Relaxed point defects in Ag2MgSiSe4 (I-4)

Each is one defect in a periodic cell, named by the atoms that it adds and removes. Nearby atoms may have rearranged, and its site needn't be the most stable one. Unless it was free, the lattice is the bulk crystal's, which may come from another functional.

Si in place of one Se atom (Ag12Mg6Se23Si7, charge -1, atomic moments summing to 0.5 μB), relaxed in r2SCAN:
48
Lattice="2.9959 -8.9876 -5.5998 2.9959 8.9876 -5.5998 8.9876 -2.9959 5.5998" pbc="T T T"
Ag 5.925 -2.991 -8.457
Ag 6.097 3.045 -8.162
Se 7.607 -1.327 -7.16
Se 4.317 -4.685 -7.103
Se 4.331 1.256 -7.102
Mg 5.937 -5.973 -5.57
Ag 8.921 -2.941 -5.573
Mg 5.886 -0.155 -5.618
Ag 3.042 3.006 -5.602
Mg 6.039 5.923 -5.577
Ag 9.073 2.604 -5.177
Se 13.249 -4.327 -4.155
Si 7.106 1.566 -4.225
Se 4.677 -7.616 -4.06
Se 7.261 -4.354 -4.097
Se 4.588 -1.762 -4.057
Se 10.665 -1.593 -4.133
Se 4.666 4.396 -4.074
Ag 9.046 0.419 -3.227
Ag 9.016 -6.005 -2.862
Si 6.004 -9.004 -2.806
Si 11.954 -2.967 -2.847
Si 6.007 2.972 -2.822
Ag 8.988 5.879 -2.798
Si 5.99 -3.014 -2.745
Ag 3.069 0.055 -2.733
Se 7.419 -1.597 -1.647
Se 10.623 -10.302 -1.534
Se 7.393 -7.689 -1.535
Se 10.592 -4.272 -1.537
Se 1.437 -1.695 -1.463
Se 10.678 1.744 -1.468
Se 4.603 1.765 -1.411
Se 7.293 4.338 -1.438
Se 4.843 -4.368 -1.277
Mg 8.969 -2.913 -0.075
Ag 5.984 -0.054 -0.074
Mg 8.964 3.02 -0.05
Mg 9.014 -8.977 -0.014
Ag 11.867 -6.021 -0.033
Ag 0.033 0.022 -0.008
Se 7.702 1.33 1.43
Se 7.793 -4.633 1.458
Se 4.316 -1.371 1.492
Se 10.308 -1.363 1.485
Se 10.328 -7.413 1.581
Si 9.056 -5.968 2.826
Si 8.988 -0.008 2.765

Si in place of one Ag atom (Ag11Mg6Se24Si7, charge +3), loosely relaxed in r2SCAN:
48
Lattice="2.9959 -8.9876 -5.5998 2.9959 8.9876 -5.5998 8.9876 -2.9959 5.5998" pbc="T T T"
Ag 6.045 -3.052 -8.436
Si 8.973 -0.169 -8.359
Se 4.372 -4.664 -7.102
Se 7.565 -1.355 -7.065
Se 4.422 1.372 -7.133
Mg 6.012 -5.973 -5.68
Ag 3.014 -2.923 -5.625
Ag 3.012 2.991 -5.606
Ag 8.921 3.051 -5.599
Ag 8.928 -3.04 -5.544
Mg 5.976 0.025 -5.549
Mg 6.035 5.967 -5.506
Se 4.514 -7.799 -4.271
Se 13.482 -4.215 -4.291
Se 10.684 -1.589 -4.182
Se 7.224 -4.397 -4.09
Se 4.666 -1.625 -4.084
Se 7.314 1.64 -4.085
Se 4.71 4.311 -4.109
Ag 8.97 -5.997 -2.851
Ag 2.955 -5.924 -2.872
Si 12.034 -2.818 -2.857
Si 5.955 -3.009 -2.798
Ag 8.91 -0.063 -2.793
Si 6.012 2.973 -2.775
Si 11.794 3.046 -2.833
Ag 3.073 0.002 -2.737
Ag 8.956 5.937 -2.694
Se 10.773 -4.322 -1.713
Se 7.231 -7.655 -1.58
Se 4.542 -4.297 -1.536
Se 7.344 -1.769 -1.473
Se 10.599 1.659 -1.512
Se 4.672 1.675 -1.446
Se 7.33 4.273 -1.413
Se 10.788 -10.443 -1.315
Se 1.204 -1.505 -1.338
Mg 9.09 -3.074 -0.139
Mg 8.92 -8.831 0.043
Si 0.004 -0.004 -0.006
Ag 6.063 -0.013 -0.02
Mg 8.933 2.874 -0.018
Se 10.263 -7.167 1.52
Se 7.63 -4.536 1.45
Se 10.374 -1.461 1.466
Se 4.364 -1.38 1.532
Se 7.708 1.229 1.607
Si 9.173 -0.064 2.764

Si in place of one Ag atom (Ag11Mg6Se24Si7, charge +2, atomic moments summing to 0.7 μB), relaxed in r2SCAN:
48
Lattice="2.9959 -8.9876 -5.5998 2.9959 8.9876 -5.5998 8.9876 -2.9959 5.5998" pbc="T T T"
Ag 6.054 -3.056 -8.415
Si 8.994 -0.102 -8.359
Se 4.361 -4.672 -7.104
Se 7.592 -1.327 -7.072
Se 4.396 1.331 -7.126
Mg 5.996 -5.98 -5.655
Ag 8.932 -3.018 -5.552
Ag 3.032 -2.928 -5.631
Mg 5.985 0.021 -5.565
Ag 8.928 3.066 -5.581
Mg 6.039 5.971 -5.524
Se 4.62 -7.756 -4.204
Se 13.387 -4.32 -4.186
Se 10.707 -1.624 -4.171
Se 7.238 -4.387 -4.094
Se 4.676 -1.617 -4.088
Se 7.314 1.635 -4.085
Se 4.707 4.313 -4.124
Ag 2.978 -5.978 -2.875
Ag 8.968 -6.011 -2.835
Si 5.961 -3.006 -2.801
Si 12.008 -2.907 -2.83
Ag 8.941 -0.074 -2.813
Si 6.004 2.977 -2.789
Si 11.885 3.004 -2.826
Ag 3.035 0.002 -2.744
Ag 8.971 5.949 -2.716
Se 10.691 -4.309 -1.618
Se 7.271 -7.654 -1.521
Se 4.559 -4.302 -1.535
Se 7.336 -1.746 -1.478
Se 4.653 1.687 -1.465
Se 10.613 1.656 -1.524
Se 10.681 -10.308 -1.436
Se 1.279 -1.623 -1.393
Se 7.32 4.291 -1.445
Mg 9.042 -3.035 -0.075
Mg 8.966 2.934 -0.053
Mg 8.953 -8.878 0.022
Ag 6.033 -0.006 -0.013
Ag 11.987 -0.015 -0.011
Si 11.964 5.98 -0.013
Se 10.3 -7.24 1.494
Se 7.67 -4.58 1.481
Se 4.352 -1.368 1.531
Se 10.329 -1.413 1.483
Se 7.71 1.318 1.522
Si 9.083 -0.009 2.754

One Ag vacancy (Ag23Mg12Se48Si12, charge -1), relaxed in r2SCAN:
95
Lattice="8.9876 8.9876 5.5998 8.9876 -8.9876 -5.5998 -5.9917 5.9917 -11.1995" pbc="T T T"
Ag 3.051 -2.943 -16.703
Se 4.663 -1.583 -15.162
Se 4.578 1.663 -12.839
Se 4.653 -4.307 -12.682
Se -1.358 1.716 -12.674
Mg 2.975 -2.957 -11.273
Ag 5.937 0.065 -11.288
Mg 3.028 2.955 -11.281
Mg -2.993 3.004 -11.202
Mg 8.977 2.994 -11.187
Ag 5.986 5.988 -11.199
Se 7.698 -4.636 -9.687
Se 4.304 -1.359 -9.727
Se 7.677 1.329 -9.721
Se 1.704 1.353 -9.736
Se -1.688 4.618 -9.704
Se 4.275 4.613 -9.73
Se 10.268 4.626 -9.712
Se 7.682 7.333 -9.708
Se 1.701 7.354 -9.706
Ag 5.985 -2.989 -8.394
Si 3.001 -0.002 -8.429
Si 8.98 -0.007 -8.396
Ag 0.016 2.977 -8.416
Ag 5.992 2.991 -8.409
Ag 11.982 3.008 -8.399
Si -2.998 5.995 -8.416
Si 2.998 5.979 -8.414
Si 8.997 5.997 -8.373
Ag -0.021 8.98 -8.392
Ag 6.014 8.99 -8.388
Se 10.401 7.323 -7.221
Se 7.633 -7.287 -7.056
Se 1.642 -1.292 -7.106
Se 7.639 -1.307 -7.072
Se 4.352 1.293 -7.103
Se 10.34 1.298 -7.093
Se 1.641 4.688 -7.097
Se 7.618 4.677 -7.088
Se -1.632 7.269 -7.073
Se 4.354 7.276 -7.1
Se 1.632 10.69 -7.091
Ag 9.035 8.928 -5.673
Ag 3.001 -2.993 -5.606
Mg 0.016 0.005 -5.597
Mg 5.985 -0.004 -5.601
Mg 11.989 0.012 -5.599
Ag -2.981 2.994 -5.596
Ag 2.995 2.989 -5.596
Ag 8.994 3.004 -5.58
Mg 0 5.981 -5.599
Mg 5.996 5.984 -5.601
Ag 2.99 8.981 -5.603
Mg 6.03 -5.96 -5.517
Ag 8.922 -3.035 -5.507
Se 4.683 -1.622 -4.103
Se 10.711 -1.63 -4.125
Se 1.295 1.643 -4.086
Se 7.276 1.637 -4.097
Se 13.293 1.64 -4.097
Se 4.691 4.357 -4.098
Se 10.72 4.371 -4.117
Se 1.297 7.618 -4.099
Se 7.298 7.635 -4.127
Se 4.696 10.344 -4.11
Se 7.326 -4.41 -3.963
Si 6.001 -3.001 -2.815
Si 11.982 -3.001 -2.781
Ag 2.991 0 -2.778
Ag 8.999 -0.017 -2.805
Ag 14.996 0.01 -2.77
Si 0 2.999 -2.763
Si 5.981 2.995 -2.785
Si 12 3.008 -2.794
Ag 2.986 5.981 -2.772
Ag 8.995 5.987 -2.813
Si 6 8.983 -2.812
Se 7.338 -1.684 -1.485
Se 13.354 -1.694 -1.486
Se 4.614 1.722 -1.467
Se 10.626 1.711 -1.498
Se 1.352 4.299 -1.457
Se 7.354 4.296 -1.493
Se 13.363 4.282 -1.472
Se 4.642 7.697 -1.494
Se 7.358 10.273 -1.495
Ag 5.979 0.004 0.001
Mg 8.994 3.003 0.005
Ag 5.999 6.002 0.007
Mg 2.954 2.968 0.08
Se 4.307 4.648 1.485
Se 10.289 4.641 1.504
Se 7.703 7.362 1.498
Si 8.991 6 2.814
Se 10.323 7.303 4.137
